Relaxed structures from a DFT study of amorphous Mo5Si3; melt-quenched

They can include metastable forms, forms that only their symmetry keeps from distorting, and reference structures, such as a clean host or a free molecule. Many lattices were held, and may come from another functional. Learned potentials proposed many of the starting structures, and made any amorphous part.

A cell of the glass (90 Mo and 54 Si atoms), relaxed in PBEsol with its volume free:
144
Lattice="12.7868 0 0 0 12.7868 0 0 0 12.7868" pbc="T T T"
Si 9.901 5.476 0.002
Mo 8.939 10.278 0.401
Si 0.292 11.063 0.419
Mo 1.316 0.642 0.531
Mo 9.875 2.747 0.506
Mo 8.166 7.267 0.626
Mo 11.122 12.655 0.62
Si 12.132 4.101 0.749
Si 7.519 3.5 0.8
Mo 3.408 4.413 0.784
Si 4.981 10.219 0.885
Si 10.444 8.135 0.988
Mo 5.29 2.081 1.162
Mo 2.531 10.827 1.183
Mo 6.613 12.142 1.266
Mo 6.018 5.264 1.473
Mo 3.037 8.203 1.468
Mo 1.44 2.991 1.74
Si 4.092 12.587 1.707
Mo 5.44 7.836 2.04
Mo 0.149 8.575 1.971
Si 7.226 9.582 1.985
Si 11.386 6.068 2.068
Mo 11.068 10.317 2.133
Mo 1.133 5.813 2.189
Si 9.132 12.18 2.236
Mo 9.082 4.847 2.301
Si 12.553 1.249 2.436
Mo 7.78 1.874 2.567
Si 3.822 5.933 2.582
Si 10.219 1.61 2.707
Mo 0.297 11.691 2.925
Si 3.309 1.738 2.978
Si 7.503 6.692 3
Mo 11.869 3.575 3.179
Mo 5.11 3.489 3.259
Mo 4.581 10.351 3.301
Mo 9.881 7.769 3.407
Si 1.915 9.791 3.398
Mo 5.617 0.572 3.458
Mo 2.624 4.086 3.868
Mo 9.084 10.239 3.885
Si 6.883 11.292 3.946
Si 12.485 7.18 3.991
Mo 2.862 12.202 3.983
Mo 7.249 4.381 4.134
Mo 2.531 7.387 4.07
Mo 6.944 8.698 4.348
Si 10.46 5.335 4.365
Si 11.061 11.501 4.375
Mo 1.324 1.656 4.52
Mo 8.788 0.274 4.648
Mo 5.265 6.303 4.625
Mo 11.472 0.967 4.834
Mo 9.443 2.998 4.784
Mo 12.47 9.519 5.017
Si 6.89 2.056 5.062
Si 4.618 8.664 5.134
Mo 0.51 5.13 5.221
Mo 8.196 6.282 5.442
Si 5.046 11.827 5.4
Si 0.676 12.036 5.421
Mo 4.232 1.442 5.554
Mo 4.99 3.802 5.821
Mo 2.381 9.725 5.835
Si 12.173 2.951 5.888
Si 3.115 5.481 5.871
Si 8.91 8.707 5.887
Mo 10.942 7.184 6.029
Si 1.162 7.404 6.044
Mo 7.438 10.833 6.443
Mo 1.979 3.175 6.592
Mo 9.995 11.455 6.633
Mo 10.354 4.649 6.771
Mo 2.891 12.036 6.809
Si 7.959 0.589 6.931
Mo 7.757 3.681 6.94
Mo 6.46 8.196 7.034
Si 6.084 5.724 7.09
Si 11.111 9.307 7.13
Mo 3.62 7.627 7.208
Si 4.782 10.164 7.332
Mo 0.366 0.95 7.401
Mo 10.181 1.727 7.357
Si 12.469 6.052 7.476
Mo 0.183 10.987 7.632
Si 5.739 2.309 7.711
Mo 5.632 12.627 7.695
Mo 2.003 5.651 8.048
Mo 8.384 6.259 8.02
Mo 3.196 1.472 8.113
Mo 0.432 8.328 8.093
Mo 12.368 3.803 8.213
Mo 4.192 4.278 8.179
Si 2.57 9.745 8.347
Mo 8.913 8.945 8.363
Si 11.132 12.577 8.663
Mo 9.553 3.756 8.959
Mo 6.693 10.335 9.048
Mo 8.682 11.926 8.983
Si 1.73 12.275 9.017
Mo 7.688 1.791 9.169
Si 1.846 3.411 9.171
Mo 10.781 6.454 9.19
Si 4.882 6.362 9.424
Mo 11.063 10.089 9.451
Mo 4.686 8.828 9.605
Mo 4.016 11.577 9.589
Si 12.035 1.952 9.677
Mo 6.635 4.327 9.868
Mo 2.463 7.517 10.029
Mo 4.766 2.083 10.072
Si 6.258 12.737 10.108
Mo 0.509 5.635 10.156
Mo 6.984 7.604 10.246
Mo 1.058 10.096 10.248
Si 8.741 5.71 10.45
Si 12.378 8.024 10.433
Mo 1.885 1.406 10.551
Mo 9.882 1.236 10.709
Mo 3.427 4.656 10.702
Si 8.526 9.816 10.715
Mo 12.565 12.387 10.753
Mo 11.18 4.092 11.088
Si 8.605 3.343 11.206
Si 10.101 11.623 11.218
Mo 9.832 7.834 11.296
Mo 6.35 10.805 11.626
Si 2.193 11.83 11.562
Mo 3.603 9.744 11.686
Mo 1.126 3.596 11.846
Mo 6.913 1.596 11.859
Si 5.395 3.806 12.048
Si 6.631 5.852 11.954
Mo 4.283 7.037 12.013
Mo 4.448 0.022 12.069
Mo 11.513 9.667 12.139
Si 12.105 1.841 12.173
Si 3.271 2.272 12.408
Si 1.929 6.105 12.399
Mo 1.368 8.587 12.36
Mo 12.21 6.553 12.507
Si 6.216 8.491 12.459
Si 8.681 0.169 12.771

A cell of the glass (90 Mo and 54 Si atoms), relaxed in PBEsol with its volume free:
144
Lattice="12.7972 0 0 0 12.7972 0 0 0 12.7972" pbc="T T T"
Mo 4.627 5.019 0.04
Mo 0.825 2.211 0.298
Si 3.034 6.913 0.34
Mo 1.429 4.907 0.406
Si 7.118 5.281 0.357
Mo 11.627 10.238 0.481
Mo 10.675 1.506 0.598
Si 1.478 10.304 0.574
Si 8.164 1.58 0.849
Mo 0.46 12.497 0.788
Si 2.991 0.158 0.854
Si 5.635 1.3 0.902
Mo 5.353 11.663 0.87
Mo 6.743 9.092 1.003
Mo 3.609 9.272 1.044
Mo 9.218 3.991 1.07
Mo 3.61 2.928 1.24
Mo 8.643 11.985 1.2
Mo 11.961 6.026 1.303
Mo 8.971 6.602 1.466
Si 10.738 8.252 1.529
Si 11.618 3.561 1.819
Mo 6.732 3.203 2.008
Si 0.132 8.834 2.026
Mo 10.917 12.224 2.228
Si 3.127 5.141 2.273
Si 12.464 1.403 2.481
Si 1.27 3.48 2.501
Si 6.79 6.877 2.471
Mo 4.441 7.345 2.478
Mo 1.772 7.217 2.551
Mo 9.165 9.709 2.677
Si 6.895 10.884 2.729
Mo 2.223 1.088 3.018
Si 4.17 12.251 2.976
Mo 6.809 0.581 3.127
Mo 2.014 10.32 3.113
Mo 9.276 1.881 3.181
Si 4.788 2.341 3.28
Si 8.218 4.513 3.382
Mo 5.406 4.858 3.384
Mo 4.816 9.759 3.492
Mo 10.655 4.975 3.606
Mo 11.666 10.341 3.624
Mo 11.413 7.356 3.8
Si 8.622 7.51 3.807
Si 0.63 12.215 3.789
Mo 8.822 11.915 4.142
Mo 0.804 5.594 4.262
Mo 12.387 3.088 4.414
Mo 2.822 3.569 4.375
Si 0.627 8.638 4.422
Si 3.482 6.1 4.502
Mo 11.439 0.703 4.668
Si 7.485 9.452 4.784
Mo 6.959 2.757 4.893
Mo 6.123 7.309 4.867
Si 5.807 11.562 4.974
Mo 2.97 8.48 5.137
Mo 4.475 1.009 5.163
Mo 3.092 11.505 5.213
Mo 10.101 8.957 5.514
Mo 9.398 3.768 5.555
Si 7.248 5.135 5.71
Mo 1.406 1.012 5.755
Si 10.632 11.333 5.821
Mo 9.237 6.562 5.883
Mo 0.398 10.806 5.901
Si 6.868 0.604 6.083
Mo 4.916 4.649 6.13
Mo 9.359 0.913 6.157
Mo 11.653 5.171 6.338
Mo 5.4 9.477 6.412
Mo 2.099 5.654 6.562
Mo 7.997 11.068 6.623
Si 4.363 7.087 6.665
Mo 0.194 7.763 6.652
Si 11.202 2.518 6.75
Si 3.156 2.989 6.752
Mo 12.087 0.074 7.181
Si 2.835 10.024 7.201
Si 3.323 0.704 7.275
Si 8.076 2.682 7.345
Mo 0.671 3.31 7.296
Si 8.481 8.74 7.468
Mo 5.179 12.003 7.482
Mo 5.493 2.224 7.615
Mo 6.93 6.866 7.668
Si 10.788 7.219 7.739
Mo 10.803 9.799 7.966
Si 9.81 12.06 8.013
Si 6.369 4.508 8.231
Mo 8.922 5.285 8.262
Mo 2.384 7.788 8.263
Si 0.506 9.875 8.301
Mo 1.718 12.041 8.372
Mo 7.519 0.321 8.567
Mo 0.278 5.748 8.618
Si 6.655 10.348 8.604
Si 2.425 4.407 8.736
Mo 4.332 5.846 8.787
Si 5.198 8.112 8.791
Si 0.301 1.47 8.971
Mo 10.005 1.368 9.149
Mo 10.992 3.561 9.243
Mo 2.796 2.084 9.278
Mo 4.134 10.164 9.349
Mo 7.759 3.12 9.701
Mo 12.45 8.006 9.715
Mo 11.762 12.172 9.705
Si 3.749 12.671 9.652
Mo 9.231 7.859 9.781
Si 10.876 5.934 9.901
Mo 8.779 10.822 9.864
Si 5.917 1.501 10.065
Mo 4.797 3.773 10.166
Mo 0.596 3.6 10.382
Si 1.919 9.124 10.378
Mo 6.621 5.93 10.467
Mo 5.866 11.852 10.535
Mo 6.813 8.851 10.609
Si 10.9 9.703 10.708
Mo 2.509 5.8 10.767
Mo 3.918 7.819 10.922
Mo 1.425 0.601 11.103
Si 11.831 1.576 11.18
Mo 0.358 10.816 11.152
Mo 8.181 0.603 11.288
Mo 8.973 5.119 11.293
Si 0.095 5.99 11.327
Si 9.47 2.707 11.5
Mo 4.193 1.185 11.744
Si 2.778 3.292 11.665
Mo 3.038 11.317 11.664
Si 5.069 9.873 11.947
Mo 10.364 12.099 11.859
Mo 10.882 7.252 12.043
Mo 6.721 3.091 12.06
Si 8.099 7.317 12.052
Si 7.461 11.03 12.097
Mo 11.503 4.085 12.155
Mo 0.943 8.01 12.493
Mo 9.211 9.406 12.527
Si 5.535 7.324 12.694

A cell of the glass (90 Mo and 54 Si atoms), relaxed in PBEsol with its volume free:
144
Lattice="12.8007 0 0 0 12.8007 0 0 0 12.8007" pbc="T T T"
Mo 4.653 5.014 0.039
Mo 0.845 2.213 0.298
Si 3.053 6.911 0.344
Mo 1.444 4.914 0.391
Si 7.151 5.264 0.363
Mo 11.638 10.248 0.477
Mo 10.682 1.522 0.615
Si 1.473 10.321 0.581
Si 8.156 1.585 0.827
Mo 0.438 12.518 0.775
Si 2.974 0.161 0.851
Si 5.631 1.3 0.883
Mo 5.336 11.663 0.876
Mo 6.736 9.1 1.015
Mo 3.597 9.261 1.044
Mo 9.253 3.97 1.09
Mo 3.608 2.913 1.226
Mo 8.629 11.999 1.214
Mo 11.968 6.065 1.293
Mo 8.984 6.611 1.472
Si 10.72 8.287 1.54
Si 11.683 3.591 1.792
Mo 6.722 3.199 2.001
Si 0.139 8.792 1.998
Mo 10.909 12.23 2.246
Si 3.165 5.13 2.252
Si 6.785 6.846 2.447
Si 12.453 1.416 2.484
Si 1.293 3.534 2.493
Mo 4.437 7.34 2.489
Mo 1.747 7.15 2.563
Mo 9.142 9.736 2.685
Si 6.866 10.887 2.742
Mo 2.19 1.092 3.013
Si 4.137 12.254 2.978
Mo 6.762 0.578 3.113
Mo 1.988 10.29 3.121
Mo 9.203 1.78 3.19
Si 4.769 2.353 3.294
Si 8.265 4.429 3.385
Mo 5.418 4.849 3.39
Mo 4.781 9.754 3.493
Mo 10.684 4.951 3.605
Mo 11.659 10.314 3.595
Mo 11.35 7.36 3.8
Si 8.585 7.525 3.799
Si 0.607 12.204 3.783
Mo 8.799 11.91 4.149
Mo 12.498 3.125 4.401
Mo 2.797 3.564 4.39
Si 0.593 8.64 4.432
Mo 0.734 5.868 4.481
Si 3.478 6.067 4.507
Mo 11.436 0.719 4.681
Mo 6.108 7.313 4.844
Si 7.462 9.451 4.803
Mo 6.958 2.737 4.894
Si 5.771 11.544 4.981
Mo 4.462 0.987 5.149
Mo 2.942 8.443 5.131
Mo 3.069 11.483 5.215
Mo 10.075 8.969 5.506
Mo 9.435 3.767 5.568
Si 7.244 5.128 5.633
Mo 1.398 1.026 5.75
Si 10.62 11.333 5.809
Mo 9.229 6.546 5.869
Mo 0.369 10.808 5.908
Si 6.887 0.576 6.045
Mo 4.934 4.677 6.144
Mo 9.382 0.916 6.169
Mo 11.686 5.186 6.326
Mo 5.364 9.484 6.435
Mo 2.159 5.628 6.627
Mo 8.003 11.064 6.64
Si 11.274 2.522 6.712
Si 4.379 7.103 6.671
Mo 0.212 7.816 6.696
Si 3.21 2.984 6.76
Mo 12.087 0.051 7.183
Si 2.785 10.016 7.201
Si 3.323 0.684 7.264
Si 8.084 2.695 7.338
Mo 0.735 3.338 7.289
Si 8.48 8.726 7.474
Mo 5.205 12.021 7.48
Mo 5.515 2.209 7.596
Mo 6.925 6.838 7.612
Si 10.797 7.225 7.722
Mo 10.786 9.797 7.967
Si 9.812 12.063 8.022
Si 6.387 4.502 8.221
Mo 8.933 5.324 8.268
Mo 2.386 7.77 8.275
Si 0.466 9.924 8.339
Mo 1.694 12.063 8.372
Mo 7.53 0.325 8.561
Mo 0.315 5.763 8.642
Si 6.652 10.351 8.617
Si 2.467 4.389 8.793
Mo 4.357 5.856 8.794
Si 5.253 8.112 8.806
Si 0.279 1.494 8.97
Mo 10.02 1.388 9.134
Mo 11.006 3.565 9.221
Mo 2.795 2.057 9.272
Mo 4.136 10.158 9.333
Si 3.738 12.647 9.648
Mo 7.761 3.122 9.704
Mo 12.449 8.018 9.728
Mo 11.754 12.189 9.722
Mo 9.243 7.859 9.784
Si 10.899 5.937 9.902
Mo 8.774 10.832 9.877
Si 5.902 1.494 10.041
Mo 4.81 3.773 10.157
Mo 0.602 3.603 10.387
Si 1.925 9.124 10.371
Mo 6.641 5.942 10.457
Mo 5.861 11.856 10.542
Mo 6.826 8.869 10.65
Si 10.896 9.713 10.713
Mo 2.539 5.806 10.792
Mo 3.935 7.833 10.922
Mo 1.425 0.603 11.094
Si 11.841 1.567 11.199
Mo 0.357 10.808 11.151
Mo 8.17 0.606 11.282
Mo 8.989 5.118 11.293
Si 0.115 6.004 11.319
Si 9.491 2.699 11.484
Mo 4.188 1.179 11.736
Si 2.794 3.3 11.655
Mo 3.028 11.311 11.666
Mo 10.364 12.103 11.881
Mo 6.723 3.093 12.044
Si 5.068 9.883 11.959
Mo 11.514 4.092 12.135
Si 8.118 7.312 12.058
Mo 10.891 7.258 12.055
Si 7.457 11.042 12.111
Mo 0.968 8.02 12.488
Mo 9.211 9.415 12.539
Si 5.552 7.322 12.696

A cell of the glass (90 Mo and 54 Si atoms), relaxed in PBEsol with its volume free:
144
Lattice="12.796 0 0 0 12.796 0 0 0 12.796" pbc="T T T"
Mo 7.939 7.792 0.106
Si 8.959 10.198 0.295
Mo 3.567 5.978 0.506
Si 5.082 4.031 0.591
Mo 10.685 8.488 0.724
Mo 1.661 0.395 0.821
Si 5.887 6.613 0.82
Si 1.425 7.236 0.848
Mo 11.249 0.286 0.928
Mo 3.253 8.846 0.889
Si 6.835 11.26 0.941
Si 0.06 2.342 0.97
Mo 4.15 11.528 0.991
Mo 7.758 4.891 1.105
Mo 4.165 1.7 1.164
Mo 5.747 9.134 1.318
Mo 10.272 4.1 1.655
Si 1.679 10.792 1.713
Mo 11.986 6.414 1.771
Mo 8.941 1.863 1.945
Mo 11.324 10.726 1.974
Si 9.422 6.623 2.071
Mo 8.951 11.988 2.202
Mo 6.3 0.516 2.257
Si 6.578 2.98 2.265
Si 3.035 4.189 2.345
Mo 0.471 4.397 2.495
Mo 8.42 9.352 2.588
Mo 0.513 8.751 2.658
Si 4.548 7.523 2.805
Si 0.171 12.787 2.804
Mo 5.27 5.095 2.947
Mo 7.068 7.168 2.946
Mo 1.816 2.101 2.968
Si 5.56 11.039 3.016
Mo 3.223 12.565 3.009
Mo 2.267 6.707 3.097
Mo 11.777 2.259 3.224
Mo 10.948 8.285 3.637
Mo 3.15 9.739 3.591
Mo 4.53 2.452 3.745
Mo 8.149 4.494 3.718
Mo 10.624 0.129 4.055
Mo 10.839 4.858 4.193
Si 0.009 6.53 4.235
Si 10.042 10.514 4.215
Si 9.6 2.535 4.292
Mo 12.76 10.732 4.304
Si 9.033 6.78 4.413
Mo 5.748 9.088 4.433
Mo 7.717 11.597 4.412
Mo 7.118 1.705 4.48
Si 0.445 3.467 4.907
Si 2.975 1.127 5.117
Si 6.063 3.904 5.103
Si 3.622 7.585 5.131
Mo 4.756 12.082 5.125
Mo 0.562 0.607 5.249
Mo 2.057 5.367 5.29
Si 2.221 11.361 5.25
Mo 6.461 6.401 5.355
Mo 8.425 8.916 5.5
Mo 1.225 8.387 5.622
Mo 11.029 7.14 6
Mo 11.418 2.264 6.137
Si 11.715 9.554 6.143
Si 8.301 3.251 6.248
Mo 9.127 0.84 6.274
Si 3.935 4.234 6.294
Si 6.783 0.11 6.369
Si 6.503 10.338 6.35
Si 11.462 12.211 6.388
Mo 8.754 5.646 6.523
Mo 4.815 1.814 6.649
Mo 3.621 9.802 6.655
Si 9.041 11.102 6.665
Mo 1.805 2.606 6.836
Si 11.185 4.717 6.754
Si 5.449 8.089 6.833
Si 0.432 6.247 7.024
Mo 0.792 10.82 7.332
Mo 2.701 12.761 7.363
Mo 6.435 4.639 7.513
Mo 3.519 6.571 7.489
Si 9.672 8.911 7.646
Mo 5.2 11.726 7.801
Mo 6.938 1.985 8.036
Mo 7.528 7.465 8.023
Mo 0.06 0.596 8.209
Si 2.026 4.665 8.153
Si 10.064 6.65 8.332
Mo 12.077 8.245 8.264
Si 1.909 8.596 8.271
Si 10.485 1.369 8.384
Mo 12.518 3.349 8.358
Mo 9.444 3.811 8.533
Mo 10.834 10.949 8.543
Mo 8.336 12.639 8.565
Mo 4.375 3.568 8.68
Mo 7.596 10.091 8.653
Si 5.448 6.228 9.136
Mo 5.043 8.87 9.209
Mo 3.125 10.585 9.293
Mo 4.387 0.699 9.452
Mo 2.246 2.315 9.56
Mo 1.033 6.531 9.564
Si 1.812 12.635 9.771
Mo 8.246 5.819 9.853
Mo 0.342 10.587 9.905
Si 7.02 3.551 9.966
Si 5.691 11.347 10.055
Mo 11.257 5.73 10.157
Mo 9.443 8.471 10.235
Si 6.655 1.061 10.387
Mo 8.906 1.799 10.355
Si 11.097 3.093 10.392
Mo 3.236 5.108 10.44
Si 0.718 4.091 10.455
Si 6.943 7.8 10.538
Si 9.012 11.102 10.47
Mo 10.941 0.21 10.626
Si 11.847 8.594 10.674
Mo 2.385 8.292 10.839
Mo 0.223 1.704 11.25
Mo 4.692 2.777 11.22
Si 4.535 7.201 11.256
Mo 6.169 5.316 11.5
Mo 6.984 10.032 11.547
Mo 9.082 4.134 11.605
Si 3.064 0.906 11.698
Si 4.499 9.784 11.656
Mo 10.975 10.658 11.806
Mo 2.371 11.051 11.897
Si 1.519 5.456 12.138
Si 12.459 6.877 12.089
Si 0.113 12.048 12.07
Mo 5.459 12.769 12.135
Mo 10.017 6.242 12.409
Mo 8.404 12.713 12.438
Si 10.195 2.115 12.549
Mo 12.046 4.288 12.485
Mo 7.004 2.406 12.578
Mo 2.354 3.219 12.706
Mo 0.456 9.346 12.685
